Relaxed surfaces of AsZr2Se2Tl (P-3m1)

Miller indices refer to the conventional cell with roughly a = 3.8 Å, c = 11.4 Å. A slab's termination, or an adsorbate's site, needn't be the most stable one. Unless it was free, the lattice is the bulk crystal's, which may come from another functional.

A (0001) slab (2 As, 4 Se, 2 Tl and 4 Zr atoms), relaxed in r2SCAN+rVV10:
12
Lattice="3.8741 0 0 0 6.7102 0 0 0 25.9053" pbc="T T F"
Tl 0 0.05 7.865
Se 0 2.258 9.835
Se 1.937 5.581 9.834
Zr 1.937 1.14 11.467
Zr 0 4.454 11.507
As 0 0.001 12.935
As 1.937 3.354 12.97
Zr 0 2.215 14.439
Zr 1.937 5.611 14.398
Se 1.937 1.097 16.07
Se 0 4.484 16.072
Tl 1.937 3.305 18.04

A (01-13) slab (10 As, 20 Se, 10 Tl and 20 Zr atoms), relaxed in r2SCAN+rVV10 with the first 18 atoms held:
60
Lattice="7.7482 0 0 -1.9371 14.8403 0 0 0 27.3273" pbc="T T F"
Se 1.937 11.037 11.665
Se 5.811 11.037 11.665
Tl 0 8.558 12.431
Tl 3.874 8.558 12.431
Se 1.937 6.079 13.197
Se 5.811 6.079 13.197
Zr 0 4.11 13.493
Zr 3.874 4.11 13.493
As 1.937 2.276 13.664
As 5.811 2.276 13.664
Zr 0 0.441 13.835
Zr 3.874 0.441 13.835
Se 0 13.312 14.13
Se 3.874 13.312 14.13
Tl 1.937 10.833 14.896
Tl 5.811 10.833 14.896
Se 0 8.355 15.662
Se 3.874 8.355 15.662
Tl 0.001 3.623 7.683
Se 1.941 1.406 8.198
Se 5.807 1.407 8.198
As 0.003 12.492 8.481
As 3.871 12.488 8.481
Zr 1.938 14.346 8.765
Zr 5.81 14.356 8.763
Se -0.002 8.821 9.096
Se 3.876 8.823 9.097
Zr 1.934 10.752 9.142
Zr 5.814 10.761 9.139
Tl 1.964 6.316 9.92
Tl 5.784 6.311 9.922
Se 0 3.768 10.722
Se 3.874 3.77 10.722
Zr 1.96 1.781 10.937
Zr 5.788 1.782 10.938
As 0 0.01 11.265
Zr -0.007 13.021 11.301
Zr 3.88 13.021 11.301
As 1.937 14.825 11.272
Zr 1.944 6.37 16.027
Zr 5.805 6.37 16.027
As 3.874 4.541 16.063
As 0 4.567 16.055
Zr 1.914 2.77 16.39
Zr 5.834 2.769 16.39
Se 0 0.781 16.606
Se 3.874 0.784 16.606
Tl -0.027 13.076 17.407
Tl 3.901 13.08 17.406
Zr 0.003 8.639 18.185
Zr 3.871 8.631 18.188
Se 1.939 10.57 18.232
Se 5.809 10.568 18.231
Zr -0.001 5.045 18.562
Zr 3.875 5.035 18.564
As 1.934 6.9 18.846
As 5.814 6.903 18.847
Se 1.933 3.145 19.129
Se 5.815 3.144 19.13
Tl 3.873 0.928 19.645

A (01-13) slab (5 As, 10 Se, 5 Tl and 10 Zr atoms), relaxed in r2SCAN+rVV10 with the first 10 atoms held:
30
Lattice="3.8741 0 0 -1.9371 14.8403 0 0 0 26.5613" pbc="T T F"
Tl 1.937 10.833 11.665
Se 0 8.355 12.431
Zr 1.937 6.385 12.727
As 0 4.551 12.898
Zr 1.937 2.717 13.069
Se 0 0.748 13.364
Tl 0 13.109 14.13
Se 1.937 10.63 14.896
Zr 0 8.661 15.192
As 1.937 6.827 15.363
Se 0 3.695 7.461
As 1.937 14.77 7.79
Zr 1.937 1.841 8.001
Se 1.937 11.129 8.483
Zr 0 13.052 8.521
Tl 0 8.427 9.038
Se 1.937 6.063 9.981
Zr 0 4.084 10.133
As 1.937 2.306 10.503
Zr 0 0.488 10.596
Se 0 13.379 11.059
Zr 0 5.035 15.632
Se 1.937 3.048 15.819
Tl 0 0.153 16.724
Zr 1.937 10.819 17.451
Se 0 12.739 17.724
Zr 1.937 7.245 17.863
As 0 9.092 18.066
Se 0 5.331 18.4
Tl 1.937 2.645 18.732
